Relaxed structures from a DFT study of Ru(acac)2(CO) adsorbed on Al-terminated RuAl(100)

They can include metastable forms and reference structures, such as a clean host or a free molecule. Learned potentials proposed many of the starting structures, and made any amorphous part.

A slab (Al72C11H14O5Ru55), relaxed in rev-vdW-DF2 with the first 72 atoms held:
157
Lattice="12.6974 0 0 0 12.6974 0 0 0 27.5" pbc="T T F"
Al 0 0 6
Al 4.233 0 6
Al 8.465 0 6
Al 2.116 2.116 6
Al 6.349 2.116 6
Al 10.581 2.116 6
Al 0 4.233 6
Al 4.233 4.233 6
Al 8.465 4.233 6
Al 2.116 6.349 6
Al 6.349 6.349 6
Al 10.581 6.349 6
Al 0 8.465 6
Al 4.233 8.465 6
Al 8.465 8.465 6
Al 2.116 10.581 6
Al 6.349 10.581 6
Al 10.581 10.581 6
Ru 2.116 0 7.496
Ru 6.349 0 7.496
Ru 10.581 0 7.496
Ru 0 2.116 7.496
Ru 4.233 2.116 7.496
Ru 8.465 2.116 7.496
Ru 2.116 4.233 7.496
Ru 6.349 4.233 7.496
Ru 10.581 4.233 7.496
Ru 0 6.349 7.496
Ru 4.233 6.349 7.496
Ru 8.465 6.349 7.496
Ru 2.116 8.465 7.496
Ru 6.349 8.465 7.496
Ru 10.581 8.465 7.496
Ru 0 10.581 7.496
Ru 4.233 10.581 7.496
Ru 8.465 10.581 7.496
Al 0 0 8.993
Al 4.233 0 8.993
Al 8.465 0 8.993
Al 2.116 2.116 8.993
Al 6.349 2.116 8.993
Al 10.581 2.116 8.993
Al 0 4.233 8.993
Al 4.233 4.233 8.993
Al 8.465 4.233 8.993
Al 2.116 6.349 8.993
Al 6.349 6.349 8.993
Al 10.581 6.349 8.993
Al 0 8.465 8.993
Al 4.233 8.465 8.993
Al 8.465 8.465 8.993
Al 2.116 10.581 8.993
Al 6.349 10.581 8.993
Al 10.581 10.581 8.993
Ru 2.116 0 10.489
Ru 6.349 0 10.489
Ru 10.581 0 10.489
Ru 0 2.116 10.489
Ru 4.233 2.116 10.489
Ru 8.465 2.116 10.489
Ru 2.116 4.233 10.489
Ru 6.349 4.233 10.489
Ru 10.581 4.233 10.489
Ru 0 6.349 10.489
Ru 4.233 6.349 10.489
Ru 8.465 6.349 10.489
Ru 2.116 8.465 10.489
Ru 6.349 8.465 10.489
Ru 10.581 8.465 10.489
Ru 0 10.581 10.489
Ru 4.233 10.581 10.489
Ru 8.465 10.581 10.489
Al 8.472 0.006 11.964
Al 2.119 2.114 11.965
Al 6.347 2.116 11.959
Al 10.581 2.116 11.965
Al 4.236 4.236 11.959
Al 8.463 4.233 11.97
Al 12.692 4.227 11.974
Al 2.116 6.349 11.971
Al 6.351 6.348 11.962
Al 10.579 6.352 11.965
Al 0.003 8.469 11.959
Al 4.229 8.461 11.955
Al 8.463 8.461 11.956
Al 2.116 10.583 11.962
Al 6.351 10.583 11.952
Al 10.581 10.579 11.96
Al 0 12.695 11.97
Al 4.229 12.695 11.956
Ru 2.101 0.027 13.541
Ru 10.604 0.005 13.539
Ru 0.028 2.105 13.504
Ru 4.205 2.111 13.518
Ru 8.47 2.138 13.539
Ru 2.101 4.22 13.504
Ru 6.367 4.234 13.523
Ru 10.57 4.26 13.504
Ru 4.217 6.349 13.543
Ru 8.492 6.333 13.542
Ru 12.685 6.333 13.504
Ru 2.116 8.45 13.543
Ru 10.576 8.437 13.519
Ru 6.349 8.467 13.52
Ru 0.002 10.6 13.524
Ru 4.235 10.581 13.52
Ru 8.463 10.581 13.532
Ru 6.349 12.696 13.532
Al 4.224 4.223 14.747
Al 12.688 8.456 14.748
Al 4.212 0.006 14.771
Al 8.485 0.02 14.765
Al 6.328 2.126 14.757
Al 10.624 2.159 14.763
Al 6.36 6.343 14.76
Al 8.471 8.444 14.771
Al 4.231 8.464 14.777
Al 2.111 10.593 14.76
Al 6.347 10.58 14.778
Al 10.591 10.56 14.758
Al 0.014 0.016 14.944
Al 8.48 4.246 14.943
Al 12.669 4.204 14.889
Al 2.088 6.321 14.872
Al 2.096 2.144 14.993
Al 10.609 6.327 14.995
O 0.04 0.051 16.748
O 8.509 4.262 16.747
O 2.139 2.13 16.788
O 1.799 6.033 16.828
O 10.591 6.362 16.79
C 0.941 5.176 17.021
Ru 12.407 3.94 17.311
H 10.3 0.023 17.804
C 12.325 0.719 17.782
H 8.473 1.825 17.8
C 1.434 2.569 17.837
C 9.178 3.847 17.779
C 11.028 5.654 17.837
C 0.228 1.88 18.281
C 10.34 4.444 18.277
C 11.156 0.101 18.498
C 8.557 2.679 18.496
H 2.971 3.932 18.499
H 12.382 7.193 18.512
H 7.53 2.947 18.79
H 11.42 11.768 18.789
C 2.317 3.157 18.921
C 11.606 6.536 18.928
H 12.573 2.175 19.275
H 2.96 2.354 19.325
H 10.636 4.089 19.27
H 10.799 7.175 19.329
H 10.852 0.664 19.389
H 9.121 2.371 19.384
H 1.735 3.592 19.744
H 12.038 5.952 19.752

A slab (Al72C11H14O5Ru55), relaxed in rev-vdW-DF2 with the first 72 atoms held:
157
Lattice="12.6974 0 0 0 12.6974 0 0 0 27.5" pbc="T T F"
Al 0 0 6
Al 4.233 0 6
Al 8.465 0 6
Al 2.116 2.116 6
Al 6.349 2.116 6
Al 10.581 2.116 6
Al 0 4.233 6
Al 4.233 4.233 6
Al 8.465 4.233 6
Al 2.116 6.349 6
Al 6.349 6.349 6
Al 10.581 6.349 6
Al 0 8.465 6
Al 4.233 8.465 6
Al 8.465 8.465 6
Al 2.116 10.581 6
Al 6.349 10.581 6
Al 10.581 10.581 6
Ru 2.116 0 7.496
Ru 6.349 0 7.496
Ru 10.581 0 7.496
Ru 0 2.116 7.496
Ru 4.233 2.116 7.496
Ru 8.465 2.116 7.496
Ru 2.116 4.233 7.496
Ru 6.349 4.233 7.496
Ru 10.581 4.233 7.496
Ru 0 6.349 7.496
Ru 4.233 6.349 7.496
Ru 8.465 6.349 7.496
Ru 2.116 8.465 7.496
Ru 6.349 8.465 7.496
Ru 10.581 8.465 7.496
Ru 0 10.581 7.496
Ru 4.233 10.581 7.496
Ru 8.465 10.581 7.496
Al 0 0 8.993
Al 4.233 0 8.993
Al 8.465 0 8.993
Al 2.116 2.116 8.993
Al 6.349 2.116 8.993
Al 10.581 2.116 8.993
Al 0 4.233 8.993
Al 4.233 4.233 8.993
Al 8.465 4.233 8.993
Al 2.116 6.349 8.993
Al 6.349 6.349 8.993
Al 10.581 6.349 8.993
Al 0 8.465 8.993
Al 4.233 8.465 8.993
Al 8.465 8.465 8.993
Al 2.116 10.581 8.993
Al 6.349 10.581 8.993
Al 10.581 10.581 8.993
Ru 2.116 0 10.489
Ru 6.349 0 10.489
Ru 10.581 0 10.489
Ru 0 2.116 10.489
Ru 4.233 2.116 10.489
Ru 8.465 2.116 10.489
Ru 2.116 4.233 10.489
Ru 6.349 4.233 10.489
Ru 10.581 4.233 10.489
Ru 0 6.349 10.489
Ru 4.233 6.349 10.489
Ru 8.465 6.349 10.489
Ru 2.116 8.465 10.489
Ru 6.349 8.465 10.489
Ru 10.581 8.465 10.489
Ru 0 10.581 10.489
Ru 4.233 10.581 10.489
Ru 8.465 10.581 10.489
Al 6.354 2.112 11.946
Al 4.236 4.227 11.94
Al 6.375 6.35 11.943
Al 8.442 8.466 11.943
Al 10.58 10.589 11.947
Al 8.466 0.004 11.952
Al 12.694 0.024 11.971
Al 2.109 2.091 11.95
Al 10.588 2.129 11.964
Al 8.48 4.232 11.956
Al 12.689 4.247 11.986
Al 10.606 6.34 11.977
Al 2.109 6.36 11.98
Al 0.011 8.469 11.986
Al 4.204 8.479 11.982
Al 2.121 10.551 11.991
Al 6.328 10.579 11.96
Al 4.226 12.679 11.96
Ru 6.347 -0.001 13.527
Ru 10.591 0.011 13.52
Ru 4.24 2.108 13.501
Ru 8.467 2.12 13.52
Ru 2.104 4.195 13.476
Ru 6.363 4.225 13.515
Ru 10.611 4.263 13.546
Ru 8.494 6.35 13.515
Ru 4.275 6.353 13.463
Ru 6.331 8.463 13.531
Ru 10.548 8.457 13.463
Ru 0.004 10.626 13.505
Ru 8.447 10.588 13.509
Ru 2.089 12.672 13.529
Ru 0.002 2.137 13.558
Ru 0.012 6.369 13.563
Ru 2.083 8.438 13.614
Ru 4.199 10.559 13.571
Al 4.228 4.238 14.729
Al 10.577 10.573 14.73
Al 8.482 0.002 14.765
Al 2.125 2.094 14.76
Al 6.349 2.115 14.769
Al 10.587 2.143 14.768
Al 8.495 4.244 14.767
Al 2.251 6.202 14.809
Al 6.373 6.343 14.757
Al 8.463 8.463 14.755
Al 12.57 8.571 14.849
Al 6.324 10.577 14.773
Al 4.212 12.691 14.752
Al 12.683 0.013 14.947
Al 4.24 8.439 14.911
Al 0.022 4.277 15.001
Al 10.6 6.376 14.969
Al 2.072 10.567 14.966
Ru 1.126 7.299 16.532
O 12.513 0.066 16.767
O 0.021 4.469 16.787
O 10.534 6.503 16.752
O 3.966 8.2 16.834
O 1.962 10.851 16.765
C 2.83 7.695 16.923
H 10.458 9.062 17.418
C 11.416 7.138 17.542
C 0.598 5.393 17.595
H 4.409 11.048 17.712
H 2.463 4.334 17.814
C 2.331 11.513 17.801
C 0.383 0.409 17.871
H 12.328 2.392 18.073
C 12.553 6.519 18.121
C 10.857 8.38 18.188
C 1.596 12.582 18.344
C 1.705 4.815 18.452
C 3.6 11.064 18.464
C 12.349 1.454 18.659
H 11.303 1.138 18.795
H 10.006 8.101 18.836
H 11.607 8.918 18.782
H 3.487 10.023 18.802
H 0.246 6.976 19.034
H 1.285 4.038 19.115
H 2.195 5.584 19.062
H 1.975 0.308 19.274
H 3.886 11.703 19.307
H 0.107 1.647 19.638

A slab (Al72C11H14O5Ru55), relaxed in rev-vdW-DF2 with the first 72 atoms held:
157
Lattice="12.6974 0 0 0 12.6974 0 0 0 27.5" pbc="T T F"
Al 0 0 6
Al 4.233 0 6
Al 8.465 0 6
Al 2.116 2.116 6
Al 6.349 2.116 6
Al 10.581 2.116 6
Al 0 4.233 6
Al 4.233 4.233 6
Al 8.465 4.233 6
Al 2.116 6.349 6
Al 6.349 6.349 6
Al 10.581 6.349 6
Al 0 8.465 6
Al 4.233 8.465 6
Al 8.465 8.465 6
Al 2.116 10.581 6
Al 6.349 10.581 6
Al 10.581 10.581 6
Ru 2.116 0 7.496
Ru 6.349 0 7.496
Ru 10.581 0 7.496
Ru 0 2.116 7.496
Ru 4.233 2.116 7.496
Ru 8.465 2.116 7.496
Ru 2.116 4.233 7.496
Ru 6.349 4.233 7.496
Ru 10.581 4.233 7.496
Ru 0 6.349 7.496
Ru 4.233 6.349 7.496
Ru 8.465 6.349 7.496
Ru 2.116 8.465 7.496
Ru 6.349 8.465 7.496
Ru 10.581 8.465 7.496
Ru 0 10.581 7.496
Ru 4.233 10.581 7.496
Ru 8.465 10.581 7.496
Al 0 0 8.993
Al 4.233 0 8.993
Al 8.465 0 8.993
Al 2.116 2.116 8.993
Al 6.349 2.116 8.993
Al 10.581 2.116 8.993
Al 0 4.233 8.993
Al 4.233 4.233 8.993
Al 8.465 4.233 8.993
Al 2.116 6.349 8.993
Al 6.349 6.349 8.993
Al 10.581 6.349 8.993
Al 0 8.465 8.993
Al 4.233 8.465 8.993
Al 8.465 8.465 8.993
Al 2.116 10.581 8.993
Al 6.349 10.581 8.993
Al 10.581 10.581 8.993
Ru 2.116 0 10.489
Ru 6.349 0 10.489
Ru 10.581 0 10.489
Ru 0 2.116 10.489
Ru 4.233 2.116 10.489
Ru 8.465 2.116 10.489
Ru 2.116 4.233 10.489
Ru 6.349 4.233 10.489
Ru 10.581 4.233 10.489
Ru 0 6.349 10.489
Ru 4.233 6.349 10.489
Ru 8.465 6.349 10.489
Ru 2.116 8.465 10.489
Ru 6.349 8.465 10.489
Ru 10.581 8.465 10.489
Ru 0 10.581 10.489
Ru 4.233 10.581 10.489
Ru 8.465 10.581 10.489
Al 0.015 0.007 11.949
Al 2.107 2.119 11.966
Al 6.32 2.121 11.954
Al 10.599 2.13 11.968
Al 4.234 4.231 11.957
Al 12.69 4.226 11.966
Al 8.472 4.269 11.961
Al 2.114 6.348 11.952
Al 10.577 6.336 11.967
Al 6.355 6.356 11.968
Al 0 8.463 11.956
Al 4.242 8.47 11.965
Al 8.46 8.474 11.991
Al 2.128 10.576 11.959
Al 6.364 10.57 11.983
Al 10.572 10.563 11.968
Al 4.223 12.695 11.951
Al 8.459 12.672 11.954
Ru 10.585 0.003 13.437
Ru 8.442 2.134 13.402
Ru 6.343 0.004 13.474
Ru 4.241 2.118 13.531
Ru 2.111 4.232 13.534
Ru 6.363 4.211 13.532
Ru 0.002 6.344 13.521
Ru 4.227 6.35 13.511
Ru 2.121 8.462 13.541
Ru 10.573 8.461 13.52
Ru 0.002 10.58 13.52
Ru 2.12 12.695 13.515
Ru 12.666 2.112 13.568
Ru 10.565 4.197 13.565
Ru 8.467 6.35 13.551
Ru 6.368 8.49 13.568
Ru 4.261 10.582 13.551
Ru 8.471 10.597 13.569
Al 4.254 0.01 14.764
Al 8.456 0.095 14.792
Al 2.114 2.107 14.769
Al 4.249 4.228 14.765
Al 12.68 4.228 14.79
Al 2.117 6.346 14.78
Al 6.344 6.343 14.754
Al 10.579 6.339 14.774
Al 4.257 8.462 14.787
Al 12.677 8.466 14.773
Al 2.125 10.586 14.77
Al 10.605 10.595 14.844
Al 12.68 12.689 14.758
Al 6.369 2.071 14.917
Al 8.46 4.179 14.863
Al 8.487 8.468 14.933
Al 10.476 2.053 14.959
Al 6.367 10.632 14.965
O 8.735 0.348 16.571
O 6.534 2.094 16.701
Ru 8.847 10.913 16.659
O 6.696 10.995 16.736
C 9.628 1.491 16.835
O 8.54 8.806 16.762
C 8.807 2.629 17.342
H 7.34 6.394 17.277
H 11.415 0.385 17.427
C 7.438 2.816 17.364
C 10.45 10.7 17.529
C 10.698 1.109 17.847
H 6.102 4.459 17.785
C 7.753 8.431 17.821
H 9.37 3.335 17.962
C 7.207 10.787 18.02
H 11.27 2.002 18.145
C 7.747 6.978 18.121
O 11.452 10.465 18.098
C 6.807 3.795 18.314
H 8.776 6.61 18.28
H 7.035 0.18 18.462
C 7.134 9.402 18.516
H 10.256 0.658 18.755
H 7.544 4.392 18.864
H 6.209 3.219 19.041
H 7.14 6.769 19.01
C 6.896 11.913 18.965
H 5.846 11.842 19.308
H 6.598 9.175 19.441
H 7.548 11.859 19.848

A slab (Al72C11H14O5Ru55), relaxed in rev-vdW-DF2 with the first 72 atoms held:
157
Lattice="12.6974 0 0 0 12.6974 0 0 0 27.5" pbc="T T F"
Al 0 0 6
Al 4.233 0 6
Al 8.465 0 6
Al 2.116 2.116 6
Al 6.349 2.116 6
Al 10.581 2.116 6
Al 0 4.233 6
Al 4.233 4.233 6
Al 8.465 4.233 6
Al 2.116 6.349 6
Al 6.349 6.349 6
Al 10.581 6.349 6
Al 0 8.465 6
Al 4.233 8.465 6
Al 8.465 8.465 6
Al 2.116 10.581 6
Al 6.349 10.581 6
Al 10.581 10.581 6
Ru 2.116 0 7.496
Ru 6.349 0 7.496
Ru 10.581 0 7.496
Ru 0 2.116 7.496
Ru 4.233 2.116 7.496
Ru 8.465 2.116 7.496
Ru 2.116 4.233 7.496
Ru 6.349 4.233 7.496
Ru 10.581 4.233 7.496
Ru 0 6.349 7.496
Ru 4.233 6.349 7.496
Ru 8.465 6.349 7.496
Ru 2.116 8.465 7.496
Ru 6.349 8.465 7.496
Ru 10.581 8.465 7.496
Ru 0 10.581 7.496
Ru 4.233 10.581 7.496
Ru 8.465 10.581 7.496
Al 0 0 8.993
Al 4.233 0 8.993
Al 8.465 0 8.993
Al 2.116 2.116 8.993
Al 6.349 2.116 8.993
Al 10.581 2.116 8.993
Al 0 4.233 8.993
Al 4.233 4.233 8.993
Al 8.465 4.233 8.993
Al 2.116 6.349 8.993
Al 6.349 6.349 8.993
Al 10.581 6.349 8.993
Al 0 8.465 8.993
Al 4.233 8.465 8.993
Al 8.465 8.465 8.993
Al 2.116 10.581 8.993
Al 6.349 10.581 8.993
Al 10.581 10.581 8.993
Ru 2.116 0 10.489
Ru 6.349 0 10.489
Ru 10.581 0 10.489
Ru 0 2.116 10.489
Ru 4.233 2.116 10.489
Ru 8.465 2.116 10.489
Ru 2.116 4.233 10.489
Ru 6.349 4.233 10.489
Ru 10.581 4.233 10.489
Ru 0 6.349 10.489
Ru 4.233 6.349 10.489
Ru 8.465 6.349 10.489
Ru 2.116 8.465 10.489
Ru 6.349 8.465 10.489
Ru 10.581 8.465 10.489
Ru 0 10.581 10.489
Ru 4.233 10.581 10.489
Ru 8.465 10.581 10.489
Al 4.233 0.002 11.96
Al 2.113 2.112 11.959
Al 6.35 2.12 11.956
Al 10.585 2.12 11.955
Al 0 4.232 11.971
Al 4.235 4.229 11.965
Al 8.463 4.233 11.962
Al 6.351 6.348 11.97
Al 10.577 6.345 11.959
Al 2.122 6.354 11.974
Al 4.232 8.465 11.965
Al 8.467 8.465 11.96
Al 12.694 8.467 11.965
Al 2.116 10.583 11.97
Al 6.342 10.575 11.964
Al 10.585 10.583 11.956
Al 0 12.695 11.962
Al 8.463 12.696 11.952
Ru 6.35 0 13.532
Ru 10.579 0 13.52
Ru 0 2.131 13.543
Ru 4.238 2.144 13.518
Ru 8.465 2.114 13.52
Ru 2.129 4.248 13.504
Ru 6.322 4.248 13.541
Ru 10.596 4.232 13.543
Ru 4.244 6.321 13.504
Ru 8.447 6.347 13.524
Ru 0.015 6.361 13.504
Ru 6.344 8.443 13.539
Ru 2.088 8.476 13.503
Ru 10.609 8.47 13.518
Ru 0.016 10.554 13.541
Ru 4.21 10.576 13.539
Ru 8.465 10.583 13.532
Ru 2.115 12.679 13.524
Al 2.126 2.125 14.747
Al 10.59 6.358 14.748
Al 4.223 0.021 14.757
Al 8.466 0.002 14.778
Al 6.343 2.137 14.771
Al 10.582 2.117 14.777
Al 8.453 4.238 14.76
Al 4.19 8.422 14.763
Al 8.486 8.456 14.757
Al 6.329 10.561 14.765
Al 10.602 10.575 14.771
Al 0.005 12.686 14.76
Al 0.028 4.26 14.872
Al 6.334 6.335 14.943
Al 2.145 6.377 14.888
Al 2.103 10.566 14.943
Al 4.205 4.254 14.994
Al 0.021 8.437 14.994
O 6.303 6.314 16.747
O 2.082 10.533 16.746
O 4.221 4.216 16.789
O 0.317 4.548 16.827
O 12.681 8.453 16.789
C 1.175 5.405 17.02
Ru 2.408 6.64 17.309
C 3.785 4.923 17.838
C 5.634 6.73 17.779
C 0.691 8.015 17.837
H 6.325 8.756 17.797
C 2.498 9.864 17.778
H 4.522 10.561 17.794
C 4.473 6.131 18.279
C 1.899 8.704 18.278
H 2.428 3.383 18.51
H 11.849 6.659 18.508
C 6.251 7.901 18.492
C 3.668 10.483 18.491
H 7.282 7.641 18.781
H 3.405 11.513 18.782
C 3.204 4.04 18.927
C 12.506 7.434 18.926
H 4.01 3.4 19.329
H 4.177 6.486 19.272
H 11.866 8.24 19.329
H 2.253 8.409 19.272
H 5.69 8.206 19.383
H 3.975 9.921 19.381
H 0.392 7.001 19.749
H 2.772 4.623 19.751
